Relaxed crystal structures

Rb2NiAs2 (Cmcm), relaxed in r2SCAN:
{"group": "Cmcm", "cell": {"a": 6.037, "b": 17.427, "c": 5.736}, "sites": [["Rb", "4c", 0, 0.4403, 0.25], ["Rb", "4c", 0, 0.7128, 0.25], ["Ni", "4c", 0, 0.9973, 0.25], ["As", "8f", 0, 0.1073, 0.0157]]}

Rb2NiAs2 (Cmcm), relaxed in r2SCAN:
{"group": "Cmcm", "cell": {"a": 13.384, "b": 7.116, "c": 6.463}, "sites": [["Rb", "8g", 0.1468, 0.6748, 0.25], ["Ni", "4a", 0, 0, 0], ["As", "8g", 0.0901, 0.1683, 0.25]]}
